Relaxed surfaces of MoRu7 (P-6m2)

Miller indices refer to the conventional cell with roughly a = 5.5 Å, c = 4.3 Å. A slab's termination, or an adsorbate's site, needn't be the most stable one. Unless it was free, the lattice is the bulk crystal's, which may come from another functional.

A (0001) slab with OH added as an adsorbate (HMo2ORu14), relaxed in RPBE with the first 8 atoms held:
18
Lattice="5.4955 0 0 -2.7477 4.7592 0 0 0 21.0925" pbc="T T F"
Ru 1.359 0.784 6.144
Ru 4.137 0.784 6.144
Ru 0 3.173 6.14
Ru 2.748 3.19 6.144
Mo 0 0 8.211
Ru -1.35 2.394 8.211
Ru 1.35 2.394 8.211
Ru 0 4.731 8.211
Ru 1.377 0.795 10.371
Ru 4.117 0.786 10.432
Ru 2.739 3.174 10.433
Ru 0.027 3.189 10.452
Ru 2.78 0.004 12.547
Ru -1.353 2.392 12.465
Ru 1.391 2.403 12.546
Mo 2.611 4.683 12.54
O 1.239 0.714 13.997
H 1.23 0.671 14.966

A (0001) slab with OH added as an adsorbate (HMo2ORu14), relaxed in RPBE with the first 8 atoms held:
18
Lattice="5.4955 0 0 -2.7477 4.7592 0 0 0 21.0925" pbc="T T F"
Ru 1.359 0.784 6.144
Ru 4.137 0.784 6.144
Ru 0 3.173 6.14
Ru 2.748 3.19 6.144
Mo 0 0 8.211
Ru -1.35 2.394 8.211
Ru 1.35 2.394 8.211
Ru 0 4.731 8.211
Ru 1.367 0.807 10.422
Ru 4.128 0.777 10.419
Ru -0.004 3.166 10.421
Ru 2.745 3.176 10.413
Ru 4.126 2.349 12.474
Ru 1.376 2.403 12.535
Ru -0.045 4.752 12.474
Mo 5.44 0.017 12.553
O 1.994 3.778 14.263
H 2.643 3.377 14.868

A (0001) slab with F added as an adsorbate (FMo6Ru42), relaxed in r2SCAN with the first 24 atoms held:
49
Lattice="0 9.4152 0 -8.1538 4.7076 0 0 0 21.0189" pbc="T T F"
Ru -1.346 0.777 6.143
Ru -5.436 3.138 6.143
Ru 0 3.138 6.143
Ru -2.718 3.154 6.143
Ru -6.808 5.484 6.143
Ru -4.063 5.484 6.143
Ru -1.372 5.484 6.143
Ru -2.718 7.846 6.143
Ru -5.436 7.862 6.143
Ru 0 7.862 6.143
Ru -6.781 10.192 6.143
Ru -4.09 10.192 6.143
Mo 0 0 8.186
Ru -4.102 2.368 8.186
Ru -1.334 2.368 8.186
Ru -5.436 4.679 8.186
Mo -2.718 4.708 8.186
Ru 0 4.679 8.186
Ru -6.82 7.076 8.186
Ru -4.052 7.076 8.186
Ru -1.384 7.076 8.186
Mo -5.436 9.415 8.186
Ru -2.718 9.387 8.186
Ru -6.77 11.783 8.186
Ru -1.348 0.778 10.377
Ru -5.441 3.141 10.379
Ru -2.715 3.144 10.38
Ru 0 3.133 10.379
Ru -6.806 5.486 10.377
Ru -4.073 5.487 10.38
Ru -1.365 5.492 10.38
Ru -2.713 7.849 10.379
Ru -5.438 7.851 10.38
Ru 0 7.859 10.377
Ru -6.789 10.199 10.38
Ru -4.08 10.195 10.38
Ru -4.085 2.359 12.439
Ru -1.372 2.374 12.433
Ru -5.412 4.709 12.433
Mo -2.718 4.708 12.413
Ru 0 4.698 12.439
Ru -1.37 7.04 12.433
Ru -6.781 7.082 12.433
Ru -4.069 7.066 12.439
Mo -5.436 9.415 12.413
Ru -2.742 9.417 12.433
Ru -6.784 11.747 12.433
Mo 0 0 12.527
F 0 0 14.435

A (0001) slab with F added as an adsorbate (FMo6Ru42), relaxed in r2SCAN with the first 24 atoms held:
49
Lattice="0 9.4152 0 -8.1538 4.7076 0 0 0 21.0189" pbc="T T F"
Ru -1.346 0.777 6.143
Ru -5.436 3.138 6.143
Ru 0 3.138 6.143
Ru -2.718 3.154 6.143
Ru -6.808 5.484 6.143
Ru -4.063 5.484 6.143
Ru -1.372 5.484 6.143
Ru -2.718 7.846 6.143
Ru -5.436 7.862 6.143
Ru 0 7.862 6.143
Ru -6.781 10.192 6.143
Ru -4.09 10.192 6.143
Mo 0 0 8.186
Ru -4.102 2.368 8.186
Ru -1.334 2.368 8.186
Ru -5.436 4.679 8.186
Mo -2.718 4.708 8.186
Ru 0 4.679 8.186
Ru -6.82 7.076 8.186
Ru -4.052 7.076 8.186
Ru -1.384 7.076 8.186
Mo -5.436 9.415 8.186
Ru -2.718 9.387 8.186
Ru -6.77 11.783 8.186
Ru -4.069 10.205 10.346
Ru -5.433 3.136 10.381
Ru -2.722 3.141 10.381
Ru -0.008 3.134 10.379
Ru -6.798 5.496 10.394
Ru -4.074 5.488 10.376
Ru -1.357 5.488 10.394
Ru -2.718 7.849 10.381
Ru -5.434 7.857 10.383
Ru -0.002 7.851 10.376
Ru -6.785 10.196 10.383
Ru -1.359 10.195 10.381
Mo -0.008 0.005 12.408
Ru -1.38 2.342 12.445
Ru -5.417 4.687 12.443
Mo -2.717 4.698 12.408
Ru -0.022 4.704 12.443
Ru -6.809 7.044 12.443
Ru -4.053 7.039 12.431
Ru -1.367 7.088 12.443
Ru -2.738 9.402 12.435
Ru -6.802 11.801 12.431
Ru -4.099 11.758 12.435
Mo -5.476 9.392 12.472
F -6.493 8.805 14.144

A (0001) slab with Ru4 beyond the crystal's formula (Mo3Ru25), relaxed in r2SCAN:
28
Lattice="5.4359 0 0 -2.7179 4.7076 0 0 0 27.4577" pbc="T T F"
Ru 1.351 0.78 7.376
Ru 4.085 0.78 7.376
Ru 0 3.138 7.38
Ru 2.718 3.148 7.376
Mo 0 0 9.422
Ru -1.337 2.367 9.405
Ru 1.337 2.367 9.405
Ru 0 4.682 9.405
Ru 1.383 0.798 11.579
Ru 4.053 0.798 11.579
Ru 0 3.138 11.592
Ru 2.718 3.111 11.579
Mo 0 0 13.729
Ru -1.338 2.366 13.729
Ru 1.338 2.366 13.729
Ru 0 4.683 13.729
Ru 1.383 0.798 15.878
Ru 4.053 0.798 15.878
Ru 0 3.138 15.866
Ru 2.718 3.111 15.878
Mo 0 0 18.035
Ru -1.337 2.367 18.053
Ru 1.337 2.367 18.053
Ru 0 4.682 18.053
Ru 1.351 0.78 20.082
Ru 4.085 0.78 20.082
Ru 0 3.138 20.078
Ru 2.718 3.148 20.082

A (0001) slab with Mo2Ru2 beyond the crystal's formula (Mo5Ru23), relaxed in r2SCAN:
28
Lattice="5.4359 0 0 -2.7179 4.7076 0 0 0 27.4577" pbc="T T F"
Ru 1.363 0.787 7.344
Ru 4.073 0.787 7.344
Ru 2.718 3.134 7.344
Mo 0 3.138 7.396
Mo 0 0 9.394
Ru -1.339 2.365 9.409
Ru 1.339 2.365 9.409
Ru 0 4.684 9.409
Ru 1.377 0.795 11.591
Ru 4.059 0.795 11.591
Ru 0 3.138 11.597
Ru 2.718 3.118 11.591
Mo 0 0 13.729
Ru -1.336 2.367 13.729
Ru 1.336 2.367 13.729
Ru 0 4.681 13.729
Ru 1.377 0.795 15.867
Ru 4.059 0.795 15.867
Ru 0 3.138 15.86
Ru 2.718 3.118 15.867
Ru -1.339 2.365 18.049
Ru 1.339 2.365 18.049
Ru 0 4.684 18.049
Mo 0 0 18.064
Ru 1.363 0.787 20.114
Ru 4.073 0.787 20.114
Mo 0 3.138 20.062
Ru 2.718 3.134 20.114

A (0001) slab with MoRu3 beyond the crystal's formula (Mo4Ru24), relaxed in r2SCAN:
28
Lattice="5.4359 0 0 -2.7179 4.7076 0 0 0 27.4577" pbc="T T F"
Mo 0 0 7.395
Ru -1.354 2.357 7.355
Ru 1.354 2.357 7.355
Ru 0 4.702 7.355
Ru 1.36 0.785 9.415
Ru 4.076 0.785 9.415
Ru 0 3.138 9.403
Ru 2.718 3.138 9.415
Mo 0 0 11.628
Ru -1.33 2.371 11.572
Ru 1.33 2.371 11.572
Ru 0 4.674 11.572
Ru 1.385 0.799 13.729
Ru 4.051 0.799 13.729
Ru 0 3.138 13.729
Ru 2.718 3.109 13.729
Mo 0 0 15.83
Ru -1.33 2.371 15.885
Ru 1.33 2.371 15.885
Ru 0 4.674 15.885
Ru 1.36 0.785 18.043
Ru 4.076 0.785 18.043
Ru 2.718 3.138 18.043
Ru 0 3.138 18.054
Mo 0 0 20.063
Ru -1.354 2.357 20.102
Ru 1.354 2.357 20.102
Ru 0 4.702 20.102

A (0001) slab with Ru12 beyond the crystal's formula (Mo2Ru26), relaxed in r2SCAN:
28
Lattice="5.4359 0 0 -2.7179 4.7076 0 0 0 27.4577" pbc="T T F"
Ru 0 0 7.403
Ru -1.357 2.355 7.379
Ru 1.357 2.355 7.379
Ru 0 4.706 7.379
Ru 1.364 0.787 9.421
Ru 4.072 0.787 9.421
Ru 0 3.138 9.433
Ru 2.718 3.133 9.421
Mo 0 0 11.616
Ru -1.338 2.366 11.56
Ru 1.338 2.366 11.56
Ru 0 4.683 11.56
Ru 1.387 0.801 13.729
Ru 4.049 0.801 13.729
Ru 0 3.138 13.729
Ru 2.718 3.106 13.729
Mo 0 0 15.842
Ru -1.338 2.366 15.897
Ru 1.338 2.366 15.897
Ru 0 4.683 15.897
Ru 1.364 0.787 18.037
Ru 4.072 0.787 18.037
Ru 0 3.138 18.025
Ru 2.718 3.133 18.037
Ru 0 0 20.054
Ru -1.357 2.355 20.078
Ru 1.357 2.355 20.078
Ru 0 4.706 20.078
